Relaxed structures from a DFT study of one CO2 molecule in organosilicate glass (SiCOH) with two methyl groups to three Si (modelled as Si27C18O45H54)

They can include metastable forms, forms that only their symmetry keeps from distorting, and reference structures, such as a clean host or a free molecule. Many lattices were held, and may come from another functional. Learned potentials proposed many of the starting structures, and made any amorphous part.

A cell of the film (18 C, 54 H, 45 O and 27 Si atoms), relaxed in r2SCAN+rVV10:
144
Lattice="12.2926 -0.1886 -0.4651 -0.1906 12.2777 -0.1508 -0.4662 -0.141 12.1896" pbc="T T T"
O 9.953 8.09 -0.407
Si 6.289 10.062 -0.165
O 11.003 10.504 -0.249
O 10.48 2.602 -0.119
Si 2.244 11.376 -0.107
Si 5.086 0.507 0.139
O 0.782 2.353 0.126
Si 3.587 8.617 0.179
H 8.783 12.074 0.247
H 9.015 5.229 0.277
O 5.147 9.048 0.344
H 10.774 5.312 0.361
O 3.618 0.043 0.629
Si 11.809 2.09 0.676
O 5.528 3.643 0.659
O 8.017 2.698 0.792
C 9.854 5.596 0.878
Si 11.848 11.264 0.892
O 1.129 11.306 1.045
O 11.601 0.533 1.094
Si 9.716 7.406 1.051
O 7.31 10.259 1.08
O 5.919 1.151 1.378
Si 6.552 2.663 1.466
O 8.228 7.827 1.585
O 2.948 8.296 1.628
H 9.823 5.075 1.837
O 10.799 8.049 2.113
C 12.132 3.089 2.186
Si 7.796 9.247 2.253
O 11.579 10.596 2.336
H 0.045 4.326 2.412
H 11.277 3.061 2.87
H 7.574 0.11 3.042
H 2.603 0.558 2.957
O 6.66 3.107 3.004
Si 10.687 9.42 3.013
O 9.118 9.87 2.962
H 3.595 3.284 3.066
H 0.71 2.874 3.18
Si 3.018 8.306 3.252
O 6.635 9.062 3.338
H 4.164 4.917 3.456
H 0.688 7.52 3.509
H 1.861 6.202 3.61
O 4.439 7.65 3.698
C 4.053 3.9 3.848
H 9.025 4.49 3.845
O 2.905 9.834 3.793
C 1.668 7.24 3.903
C 2.381 0.344 4.006
H 1.317 0.099 4.094
C 7.739 0.168 4.122
H 8.357 1.051 4.323
Si 5.7 3.238 4.332
Si 5.888 8.011 4.331
O 4.823 11.57 4.283
H 8.116 11.564 4.274
O 6.777 6.651 4.371
H 9.732 5.961 4.54
Si 3.237 11.257 4.503
H 2.578 1.246 4.597
H 3.365 3.934 4.7
C 11.253 9.197 4.745
C 9.117 5.082 4.761
Si 6.161 0.268 5.05
O 5.566 1.79 5.048
H 1.629 7.272 4.998
H 10.777 8.336 5.226
H 0.045 9.254 5.255
H 10.998 10.092 5.323
O 6.473 4.226 5.361
Si 7.434 5.538 5.355
H 9.644 4.472 5.502
C 5.694 8.728 6.006
H 5.034 9.597 5.98
O 2.973 11.114 6.102
H 6.654 9.045 6.419
O 6.448 -0.164 6.592
H 8.299 2.267 6.633
H 4.344 5.147 6.717
H 5.268 7.991 6.696
O 7.474 6.133 6.857
H 11.564 0.626 7.549
H 3.425 3.822 7.459
H 9.216 1.142 7.649
C 8.732 2.123 7.629
C 3.947 4.764 7.662
Si 2.999 11.079 7.717
H 9.503 2.886 7.777
H 3.105 8.649 7.94
H 1.425 9.204 7.879
H 3.214 5.483 8.044
Si 6.027 11.804 8.004
H 11.323 11.265 8.069
C 2.417 9.428 8.287
O 4.504 11.352 8.271
O 2.232 0.002 8.414
O 6.35 3.387 8.419
Si 7.496 6.456 8.445
C 11.73 0.035 8.455
H 9.883 5.948 8.549
O 7.039 10.631 8.468
O 7.478 8.066 8.609
Si 7.391 2.242 8.889
Si 5.288 4.515 8.893
O 6.58 0.84 9.021
O 6.124 5.896 9.128
H 11.004 0.36 9.209
C 9.021 5.748 9.196
H 8.944 4.668 9.337
H 11.367 7.759 9.317
H 2.358 9.371 9.378
Si 7.524 9.441 9.434
Si 1.156 0.449 9.537
H 0.79 5.002 9.801
O 1.418 2.011 9.92
H 11.553 4.096 9.883
O 9.054 9.725 9.882
C 11.64 8.543 10.03
H -0.147 9.534 9.952
H 9.223 6.191 10.175
O 4.633 4.061 10.305
O 7.982 2.644 10.363
H 3.647 7.199 10.362
C 0.285 4.527 10.649
O 6.571 9.319 10.736
O 1.162 11.817 10.719
H 1.972 6.902 10.864
Si 10.16 9.156 10.927
H 9.202 -0.191 10.971
H 7.455 -0.123 11.173
O 4.463 1.545 11.214
Si 1.172 3.007 11.187
C 2.992 7.047 11.228
H 0.071 8.311 11.201
Si 4.189 3.133 11.524
H 0.231 5.258 11.462
C 8.403 0.164 11.627
O 5.195 11.354 11.59
H 3.311 6.126 11.725
O 2.334 9.761 11.743
Si 8.485 1.981 11.769
O 2.622 3.376 11.836

A cell of the film (18 C, 54 H, 45 O and 27 Si atoms), relaxed in r2SCAN+rVV10:
144
Lattice="12.2926 -0.1886 -0.4651 -0.1906 12.2777 -0.1508 -0.4662 -0.141 12.1896" pbc="T T T"
C 3.088 7.056 -0.196
O 5.149 8.969 -0.162
O 11.074 10.451 -0.243
O 10.492 2.575 -0.026
Si 2.156 11.361 -0.039
Si 5.017 0.546 0.052
H 8.953 5.238 0.053
H 3.778 6.321 0.233
H 2.084 6.819 0.167
O 0.82 2.436 0.343
H 10.692 5.282 0.336
Si 3.61 8.744 0.293
H 8.762 12.084 0.296
O 3.551 0.077 0.552
O 5.497 3.676 0.617
Si 11.795 2.061 0.809
O 7.982 2.7 0.775
C 9.725 5.582 0.75
Si 9.606 7.392 0.934
O 7.124 10.263 0.989
Si 11.845 11.205 0.954
O 11.615 0.478 1.135
O 1.149 11.235 1.213
O 5.859 1.171 1.298
Si 6.504 2.675 1.419
O 8.1 7.833 1.397
H 9.577 5.05 1.692
O 3.461 8.999 1.881
O 10.644 8 2.059
Si 7.644 9.221 2.115
H 12.116 4.07 2.193
C 11.986 2.999 2.379
O 11.47 10.524 2.37
O 8.958 9.839 2.848
H 7.426 0.111 2.945
H 1.888 6.46 2.851
H 0.745 7.814 2.884
H 2.562 0.505 3.021
H 11.108 2.875 3.022
O 6.604 3.117 2.958
Si 10.515 9.357 2.974
H 3.554 3.419 3.064
O 6.48 8.979 3.185
H 0.571 2.83 3.392
C 1.622 7.385 3.376
Si 3.067 8.521 3.382
H 4.172 5.028 3.489
H 9.018 4.522 3.802
C 4.04 4.004 3.855
C 7.645 0.185 4.013
O 4.334 7.694 3.991
C 2.331 0.385 4.083
H 1.265 0.156 4.181
H 8.287 1.06 4.171
H 8.022 11.576 4.153
Si 5.671 3.28 4.3
O 2.772 9.852 4.265
O 6.739 6.65 4.363
H 1.337 7.106 4.396
Si 5.882 8.03 4.363
O 4.759 11.583 4.379
H 9.719 6.002 4.476
H 2.531 1.335 4.591
H 3.365 4.038 4.716
C 9.116 5.12 4.714
C 10.993 9.077 4.724
Si 3.175 11.363 4.716
Si 6.123 0.321 5.024
O 5.496 1.828 4.997
H 10.405 8.279 5.189
O 6.5 4.218 5.334
Si 7.435 5.547 5.334
H -0.238 9.009 5.264
H 10.828 9.995 5.299
H 9.664 4.518 5.447
C 5.944 8.873 5.984
H 5.319 9.768 5.953
H 6.958 9.179 6.253
O 2.975 11.473 6.325
O 6.516 -0.031 6.562
H 8.373 2.266 6.635
H 4.49 5.264 6.702
O 7.481 6.139 6.838
H 5.574 8.223 6.782
H 11.914 0.479 7.3
H 3.543 3.933 7.392
C 8.819 2.228 7.634
C 4.067 4.866 7.628
H 9.399 1.303 7.709
H 9.512 3.07 7.729
H 3.204 8.698 7.713
H 11.772 11.072 7.697
H 1.552 9.287 7.941
Si 3.171 11.135 7.894
H 3.329 5.583 8.004
Si 6.205 11.84 7.961
C 2.592 9.425 8.258
O 7.31 10.701 8.294
O 4.737 11.275 8.302
H 9.956 5.889 8.408
Si 7.581 6.487 8.42
O 6.397 3.406 8.47
O 7.596 8.1 8.565
C -0.325 0.026 8.65
H 11.059 -0.012 8.778
O 2.534 -0.025 8.887
Si 7.483 2.288 8.904
Si 5.361 4.576 8.902
O 6.724 0.855 9.023
C 9.126 5.765 9.114
O 6.237 5.929 9.161
H 9.015 4.699 9.324
H 11.427 7.709 9.303
H 2.655 9.201 9.327
Si 7.705 9.517 9.314
Si 1.172 0.383 9.659
O 9.235 9.753 9.784
H 11.435 3.973 9.906
H 0.638 4.967 9.856
C 11.733 8.455 10.043
H 0.002 9.429 9.996
O 1.256 1.957 10.052
H 9.403 6.25 10.053
O 4.621 4.145 10.281
O 8.081 2.665 10.379
O 6.725 9.528 10.59
C 0.14 4.473 10.697
H 2.635 6.783 10.907
Si 10.252 9.133 10.891
O 0.876 11.794 10.885
H 9.215 -0.212 11.029
H 7.463 -0.116 11.2
O 4.398 1.608 11.15
H 0.124 8.161 11.211
Si 1.097 3.014 11.279
Si 4.15 3.197 11.478
H 0.009 5.216 11.49
O 5.116 11.404 11.47
C 8.408 0.161 11.666
O 9.473 7.949 11.691
O 2.258 9.762 11.746
Si 8.505 1.979 11.8
O 2.585 3.449 11.785
Si 5.796 9.971 11.814

A cell of the film with one added CO2 (19 C, 54 H, 47 O and 27 Si atoms), relaxed in r2SCAN+rVV10:
147
Lattice="12.0639 -0.3809 0.3076 -0.384 12.4813 -0.1706 0.303 -0.1637 11.7878" pbc="T T T"
H 6.658 10.829 0.048
O 10.919 5.693 0.222
Si 3.95 2.337 0.263
C 11.753 2.958 0.314
C 5.861 11.53 0.321
H 0.313 2.63 0.565
Si 7.473 5.139 0.719
O 8.892 9.019 0.688
O 11.555 11.803 0.689
O 2.979 1.127 0.758
O 2.162 7.911 0.829
C 5.039 8.514 0.858
O 0.239 9.693 0.855
Si 11.698 4.596 1.148
O 1.166 5.482 1.053
O 8.371 3.861 1.209
O 8.131 6.534 1.177
O 7.694 1.278 1.319
H 5.698 11.43 1.397
O 3.999 3.364 1.523
O 6.058 5.009 1.49
Si 0.074 11.167 1.504
O 3.677 5.979 1.623
Si 2.177 6.557 1.697
O 4.601 9.045 1.8
Si 8.598 7.926 1.866
O 1.534 11.677 1.987
Si 8.264 2.529 2.127
Si 4.602 4.742 2.084
Si 2.655 0.641 2.288
H 10.933 7.391 2.358
O 11.002 4.536 2.622
O 9.76 2.214 2.699
O 7.344 8.565 2.716
C 10.045 7.636 2.945
H 4.964 1.189 2.99
O 1.609 1.695 2.967
H 4.221 11.943 3.045
O 11.133 10.75 3.064
O 1.786 6.839 3.233
C 4.193 0.473 3.292
O 7.324 2.799 3.43
H 10.278 8.528 3.527
Si 10.51 3.355 3.609
H 9.861 6.809 3.636
O 4.655 4.637 3.706
O 5.771 6.954 4.08
H 9.087 0.087 4.174
Si 6.688 8.29 4.164
H 8.385 10.847 4.25
H 3.982 0.667 4.347
Si 0.77 1.924 4.346
O 11.751 2.727 4.398
O 3.085 8.866 4.387
Si 10.76 11.341 4.537
Si 1.913 7.748 4.551
O 5.694 9.494 4.622
C 8.962 11.701 4.619
O 9.384 3.901 4.661
Si 7.807 3.478 4.842
Si 5.52 5.513 4.761
O 0.495 8.454 4.794
O 12.044 0.177 5.026
O 6.94 4.826 5.082
O 7.878 8.074 5.223
H 2.481 3.289 5.447
Si 4.255 9.409 5.394
H 2.859 11.405 5.595
C 1.862 2.433 5.737
O 11.163 10.238 5.651
H 8.658 11.884 5.655
O 2.313 6.819 5.835
H 4.554 11.809 5.918
H 2.524 1.621 6.054
H 6.488 1.916 6.136
O 4.695 5.678 6.143
C 3.778 11.056 6.079
C 7.496 2.333 6.244
Si 11.592 8.781 6.199
H 8.201 1.498 6.277
O 10.275 7.839 6.344
H 1.259 2.729 6.603
Si 8.683 7.994 6.629
O 4.372 8.282 6.59
Si 3.675 6.804 6.747
H 7.528 2.865 7.2
H 8.444 5.636 7.23
H 3.59 10.985 7.155
O 8.465 9.422 7.37
H 1.245 10.082 7.35
C 0.43 9.361 7.484
C 8.116 6.587 7.659
H 5.905 10.971 7.704
H 7.025 6.556 7.751
H 0.87 8.419 7.823
H 9.341 2.261 8.222
H 11.851 6.043 8.293
H 10.961 1.631 8.543
C 3.338 6.415 8.505
H 0.38 -0.092 8.57
H 2.99 5.383 8.608
H 11.848 9.354 8.592
H 5.611 9.473 8.595
C 6.141 10.43 8.626
H 8.545 6.681 8.661
Si 7.958 10.195 8.693
O 8.729 11.636 8.69
H 2.577 7.074 8.935
C 9.999 1.877 9.003
H 10.784 4.835 9.002
H 0.463 5.124 8.98
H 4.251 6.521 9.101
C 11.683 5.434 9.186
H 5.76 11.018 9.463
H 1.339 12.028 9.499
C 0.757 0.051 9.589
H 0.932 1.121 9.745
H 3.426 2.271 9.733
H 10.168 2.678 9.73
H 2.195 10.088 9.751
Si 9.283 0.423 9.869
O 8.377 9.333 10.017
H 4.373 3.706 10.156
H 8.528 4.931 10.178
H 6.925 5.665 10.312
H 7.114 3.896 10.425
H 3.599 9.267 10.432
O 7.828 0.783 10.497
C 3.629 2.993 10.53
O 10.183 7.444 10.475
H 2.711 3.548 10.745
C 7.563 4.861 10.689
Si 11.469 6.466 10.695
O 0.713 7.775 10.653
C 2.678 9.802 10.69
O 10.828 9.99 10.694
H 0.417 3.283 10.79
Si 9.644 8.906 10.927
Si 11.231 11.547 10.983
O 10.26 -0.032 11.099
H 2.948 10.713 11.236
H 5.246 11.061 11.6
O 5.779 7.837 11.69
Si 1.566 8.71 11.672
O 5.75 1.61 11.786
Si 7.025 0.617 11.902
H 11.064 2.349 12.002

A cell of the film with one added CO2 (19 C, 54 H, 47 O and 27 Si atoms), relaxed in r2SCAN+rVV10:
147
Lattice="12.0639 -0.3809 0.3076 -0.384 12.4813 -0.1706 0.303 -0.1637 11.7878" pbc="T T T"
C -0.088 3.376 -0.023
Si 3.96 2.219 0.34
H 11.008 2.486 0.255
Si 6.693 0.554 0.444
H 4.891 11.004 0.379
O 5.453 1.598 0.451
H 0.604 2.732 0.532
H 6.618 10.614 0.478
Si 7.517 5.064 0.636
O 8.919 8.91 0.614
O 11.643 11.841 0.613
O 2.29 8.087 0.824
C 5.85 11.332 0.79
O 2.881 1.151 0.919
O 1.281 5.648 0.938
O 0.262 9.744 0.901
Si 11.851 4.661 1.05
O 8.355 3.727 1.074
O 8.22 6.407 1.179
O 3.866 3.512 1.315
O 6.065 4.955 1.338
O 7.839 1.116 1.455
Si 0.027 11.227 1.509
O 3.762 6.118 1.651
Si 2.264 6.704 1.653
Si 8.637 7.839 1.814
H 5.787 11.263 1.881
Si 4.607 4.782 1.962
Si 8.328 2.486 2.115
O 1.411 11.755 2.171
H 10.978 7.365 2.342
Si 2.517 0.73 2.454
O 11.13 4.626 2.508
O 7.356 8.459 2.631
O 9.839 2.318 2.706
C 10.084 7.631 2.91
O 10.944 10.833 2.943
O 1.447 1.795 3.072
O 1.764 6.947 3.171
H 4.209 12.227 3.188
H 4.692 1.517 3.274
O 7.363 2.828 3.384
H 10.302 8.561 3.435
C 4.03 0.673 3.503
Si 10.536 3.548 3.541
O 4.701 4.552 3.57
H 9.909 6.845 3.649
H 8.741 -0.087 4.023
H 8.228 10.647 4.045
O 5.871 6.824 4.064
Si 6.718 8.205 4.085
O 3.067 8.937 4.342
Si 0.528 2.003 4.404
O 9.341 4.225 4.432
Si 10.515 11.399 4.412
O 11.687 2.958 4.492
Si 1.861 7.851 4.496
O 5.687 9.403 4.468
C 8.688 11.547 4.463
H 3.78 0.757 4.563
Si 5.482 5.4 4.703
O 0.458 8.592 4.724
Si 7.896 3.512 4.771
O 11.605 0.349 4.879
O 6.805 4.625 5.215
O 7.906 8.094 5.16
Si 4.297 9.383 5.321
O 11.078 10.37 5.534
H 8.318 11.672 5.485
H 3.055 11.459 5.61
H 2.247 3.074 5.779
O 2.223 6.92 5.792
C 1.528 2.261 5.925
H 9.029 1.693 5.961
O 4.524 5.599 5.992
H 4.765 11.73 5.974
C 8.114 2.275 6.108
Si 11.561 8.943 6.123
C 3.939 11.023 6.084
H 2.085 1.366 6.22
H 7.274 1.575 6.158
O 10.266 7.989 6.351
O 4.412 8.216 6.479
Si 3.615 6.79 6.645
Si 8.662 8.073 6.593
O 4.767 2.492 6.683
H 0.87 2.534 6.758
H 8.2 2.791 7.066
H 8.457 5.7 7.139
H 1.214 10.337 7.232
H 3.727 10.904 7.151
O 8.323 9.494 7.314
C 5.331 3.227 7.396
C 0.431 9.584 7.382
C 8.141 6.638 7.606
H 7.054 6.593 7.735
H 0.914 8.659 7.715
H 0.056 6.502 7.906
O 5.902 3.941 8.123
H 5.727 11.192 8.228
C 3.346 6.395 8.414
H 2.954 5.38 8.531
H 5.566 9.451 8.517
H 11.849 9.549 8.501
H 10.371 1.878 8.583
H 8.604 6.702 8.594
Si 7.901 10.188 8.712
O 8.642 11.649 8.747
H 12.163 -0.352 8.811
C 6.077 10.362 8.848
H 8.738 2.489 8.91
H 10.977 4.942 8.86
H 0.635 5.171 8.921
H 4.302 6.442 8.949
H 2.649 7.086 8.899
C 11.886 5.51 9.091
C 9.593 1.972 9.348
H 1.182 12.18 9.272
C 0.575 0.157 9.483
H 0.715 1.229 9.656
H 3.989 1.657 9.713
H 2.066 10.287 9.782
H 5.786 10.572 9.88
Si 9.098 0.345 10.047
O 8.432 9.268 9.952
H 4.526 3.315 10.064
H 8.646 4.971 10.124
H 9.977 2.606 10.155
H 7.056 5.733 10.247
H 2.833 2.861 10.317
H 7.196 3.968 10.267
C 3.865 2.507 10.393
O 10.292 7.444 10.369
H 3.546 9.518 10.365
C 7.665 4.897 10.603
Si 11.602 6.507 10.613
O 7.625 0.436 10.731
H 0.581 3.307 10.736
O 0.8 7.846 10.673
C 2.616 10.001 10.684
O 10.857 9.99 10.691
Si 9.701 8.867 10.868
Si 11.201 11.564 10.964
O 10.178 -0.098 11.19
H 2.873 10.911 11.236
Si 1.612 8.828 11.686
O 11.316 5.516 11.876

A cell of the film with one added CO2 (19 C, 54 H, 47 O and 27 Si atoms), relaxed in r2SCAN+rVV10:
147
Lattice="12.0639 -0.3809 0.3076 -0.384 12.4813 -0.1706 0.303 -0.1637 11.7878" pbc="T T T"
Si 6.63 0.697 0.21
Si 3.926 2.358 0.319
C 11.891 2.94 0.279
H 6.52 10.765 0.311
H 0.493 2.651 0.527
C 5.711 11.482 0.493
Si 7.455 5.117 0.683
O 8.911 8.994 0.674
O 11.612 11.807 0.674
O 2.933 1.172 0.821
O 2.268 7.97 0.823
O 0.291 9.693 0.868
O 1.238 5.543 0.974
O 8.356 3.813 1.1
Si 11.791 4.594 1.076
O 8.167 6.5 1.093
O 7.652 1.244 1.353
Si 0.098 11.168 1.504
O 4.035 3.37 1.583
O 6.097 5.01 1.551
H 5.464 11.421 1.557
O 3.722 5.992 1.665
Si 2.236 6.602 1.671
Si 8.61 7.877 1.829
O 1.533 11.698 2.045
Si 8.25 2.531 2.088
Si 4.635 4.753 2.137
Si 2.614 0.681 2.348
H 10.943 7.331 2.309
O 11.084 4.534 2.54
O 9.752 2.249 2.665
O 7.35 8.479 2.69
C 10.062 7.585 2.902
H 4.934 1.238 3.016
O 1.539 1.713 3.012
O 11.116 10.739 3.029
O 1.769 6.868 3.193
H 4.152 12.031 3.23
C 4.144 0.571 3.378
O 7.317 2.865 3.382
Si 10.511 3.412 3.543
H 10.305 8.483 3.472
H 9.883 6.766 3.604
O 4.667 4.63 3.756
H 8.985 -0.009 4.049
H 8.354 10.734 4.044
O 5.866 6.884 4.173
Si 6.748 8.24 4.165
O 3.15 8.845 4.318
H 3.934 0.873 4.408
Si 0.663 1.932 4.369
O 11.693 2.776 4.416
O 9.374 4.06 4.519
Si 1.933 7.776 4.507
Si 10.675 11.325 4.484
C 8.861 11.598 4.484
O 5.739 9.448 4.584
Si 7.864 3.472 4.804
Si 5.531 5.458 4.845
O 0.55 8.547 4.758
O 11.878 0.208 4.987
O 6.893 4.694 5.235
O 7.965 8.103 5.205
Si 4.299 9.387 5.351
H 2.928 11.407 5.536
H 8.476 11.735 5.499
H 2.4 3.196 5.557
O 11.11 10.255 5.617
C 1.723 2.372 5.81
O 2.307 6.847 5.799
H 7.068 1.462 5.938
H 4.623 11.785 5.883
C 3.834 11.041 6.03
H 2.326 1.52 6.143
C 7.865 2.19 6.116
H 8.815 1.649 6.161
O 4.661 5.662 6.191
Si 11.622 8.825 6.169
O 10.35 7.822 6.333
Si 8.76 8.006 6.615
O 4.379 8.278 6.564
H 1.101 2.691 6.653
Si 3.648 6.818 6.74
H 7.672 2.646 7.09
H 3.628 10.956 7.102
H 8.45 5.653 7.217
H 1.233 10.211 7.325
O 8.568 9.441 7.354
C 0.455 9.448 7.451
C 8.159 6.615 7.649
H 7.068 6.617 7.75
H 0.939 8.526 7.785
H 5.928 11.019 7.79
H 11.934 6.092 8.238
O 5.578 1.576 8.258
H 5.714 9.388 8.428
H 9.088 2.371 8.53
C 3.282 6.47 8.5
H 0.233 -0.035 8.554
H 2.917 5.445 8.619
H 8.598 6.695 8.648
H 11.853 9.402 8.559
C 6.199 10.352 8.615
H 10.759 1.811 8.693
Si 8.023 10.182 8.68
O 8.761 11.641 8.715
C 4.924 0.828 8.87
H 10.843 4.893 8.932
H 0.518 5.146 8.91
H 2.536 7.148 8.921
C 11.753 5.474 9.123
H 4.198 6.563 9.095
C 9.813 1.948 9.226
H 1.262 12.093 9.397
O 4.255 0.081 9.471
H 5.795 10.767 9.54
C 0.669 0.101 9.551
H 0.834 1.171 9.712
H 2.151 10.124 9.729
Si 9.214 0.378 9.969
H 3.008 2.435 9.963
H 9.978 2.679 10.027
O 8.425 9.308 9.999
H 4.385 3.556 10.059
H 8.375 4.932 10.105
H 6.789 5.676 10.326
H 6.967 3.906 10.408
H 3.609 9.38 10.393
O 10.246 7.444 10.457
O 7.717 0.565 10.573
C 3.577 3.089 10.632
H 0.52 3.256 10.739
C 7.437 4.862 10.665
Si 11.536 6.469 10.656
O 0.774 7.768 10.673
C 2.663 9.865 10.66
O 10.862 9.988 10.706
Si 9.687 8.893 10.921
H 2.906 3.886 10.972
Si 11.225 11.553 10.996
O 10.22 -0.072 11.178
H 2.896 10.794 11.189
Si 1.624 8.733 11.67
H 5.136 10.995 11.714
O 5.703 1.582 11.807
O 11.272 5.482 11.928
H 11.215 2.295 12.012

A cell of the film with one added CO2 (19 C, 54 H, 47 O and 27 Si atoms), relaxed in r2SCAN+rVV10:
147
Lattice="12.0639 -0.3809 0.3076 -0.384 12.4813 -0.1706 0.303 -0.1637 11.7878" pbc="T T T"
Si 3.986 2.385 0.295
C 11.777 2.933 0.27
C 5.745 11.359 0.354
H 0.372 2.649 0.534
H 6.639 10.807 0.666
O 11.646 11.864 0.697
Si 7.423 5.27 0.758
O 8.958 8.997 0.774
O 2.901 1.361 0.931
O 2.212 7.912 0.85
O 0.368 9.765 0.88
O 8.093 3.794 1.004
Si 11.662 4.592 1.049
O 1.1 5.52 1.021
O 8.406 6.454 1.223
H 5.031 11.328 1.184
O 7.46 1.223 1.303
O 4.472 3.368 1.494
Si 0.161 11.233 1.521
O 3.602 5.855 1.603
O 6.135 5.389 1.733
Si 2.152 6.537 1.686
Si 8.743 7.867 1.938
Si 8.042 2.529 2.014
Si 4.699 4.818 2.149
O 1.588 11.786 2.061
Si 2.591 0.798 2.429
H 11.096 7.401 2.361
O 10.877 4.55 2.477
O 9.553 2.266 2.583
O 7.45 8.373 2.81
C 10.23 7.653 2.979
O 11.187 10.786 3.048
O 1.454 1.757 3.094
O 1.748 6.811 3.226
H 4.696 -0.156 3.309
H 4.737 1.618 3.305
O 7.128 2.863 3.323
C 4.101 0.746 3.483
Si 10.321 3.414 3.473
H 10.477 8.565 3.52
H 10.089 6.843 3.699
O 4.609 4.693 3.765
H 8.43 10.565 3.89
H 8.915 -0.161 3.977
O 11.51 2.778 4.333
Si 6.875 8.162 4.301
O 3.295 8.692 4.275
Si 0.506 1.989 4.397
O 6.046 6.781 4.399
C 8.828 11.448 4.398
H 3.821 0.757 4.54
O 9.188 4.036 4.475
Si 1.982 7.756 4.505
Si 10.656 11.317 4.49
O 0.691 8.682 4.731
O 5.836 9.355 4.687
Si 7.728 3.337 4.774
Si 5.487 5.377 4.944
O 11.746 0.252 5.032
O 8.114 8.143 5.32
O 6.712 4.43 5.392
Si 4.357 9.297 5.369
H 8.363 11.508 5.386
H 2.882 11.242 5.513
H 2.121 3.377 5.609
O 11.12 10.265 5.63
H 4.569 11.732 5.723
H 7.065 1.215 5.803
H 8.827 1.396 5.834
O 2.252 6.852 5.841
C 7.881 1.932 5.946
C 1.487 2.52 5.861
C 3.837 10.96 5.969
H 2.129 1.713 6.231
O 4.557 5.598 6.244
Si 11.729 8.867 6.166
O 10.534 7.771 6.328
O 4.362 8.223 6.617
H 0.822 2.821 6.678
Si 8.955 7.919 6.687
Si 3.587 6.788 6.792
H 7.822 2.316 6.966
H 8.669 5.522 7.069
H 3.713 10.955 7.056
H 1.275 10.321 7.362
H 6.205 10.774 7.387
C 0.537 9.517 7.457
C 8.375 6.436 7.594
O 8.822 9.281 7.561
H 7.285 6.418 7.708
H 1.063 8.612 7.779
H 11.896 6.204 8.2
H 9.17 2.313 8.411
H 5.811 9.373 8.387
C 6.326 10.339 8.386
O 5.023 0.848 8.48
H 0.291 -0.039 8.576
C 5.668 1.809 8.643
C 3.217 6.449 8.553
H 8.822 6.43 8.591
H 11.901 9.414 8.56
H 10.842 1.833 8.741
H 2.846 5.427 8.676
Si 8.12 10.159 8.716
O 8.866 11.618 8.705
O 6.301 2.782 8.779
H 10.835 4.969 8.879
H 0.511 5.263 8.859
H 2.479 7.134 8.978
C 11.729 5.572 9.077
H 4.139 6.535 9.14
H 5.826 11.006 9.092
C 9.846 1.947 9.184
H 1.303 12.064 9.432
C 0.719 0.092 9.576
H 0.905 1.159 9.733
H 2.238 10.13 9.774
Si 9.269 0.374 9.94
H 3.102 2.511 9.945
H 9.908 2.714 9.964
H 8.144 5.009 10.14
H 4.284 3.813 10.205
O 8.377 9.417 10.154
H 3.631 9.208 10.351
O 7.755 0.529 10.51
H 6.481 4.572 10.502
H 6.975 6.28 10.532
O 10.198 7.503 10.467
Si 11.492 6.524 10.633
H 0.422 3.241 10.736
C 3.545 3.173 10.697
O 0.724 7.814 10.699
C 2.755 9.782 10.673
C 7.287 5.258 10.774
O 10.864 10.017 10.773
Si 9.672 8.941 11.005
Si 11.255 11.582 11.023
H 2.756 3.823 11.09
O 10.26 -0.025 11.179
H 3.108 10.654 11.233
H 5.602 10.656 11.303
O 5.581 1.378 11.576
Si 1.636 8.728 11.688
Si 6.877 0.44 11.875
O 11.217 5.484 11.855
H 11.105 2.283 11.99
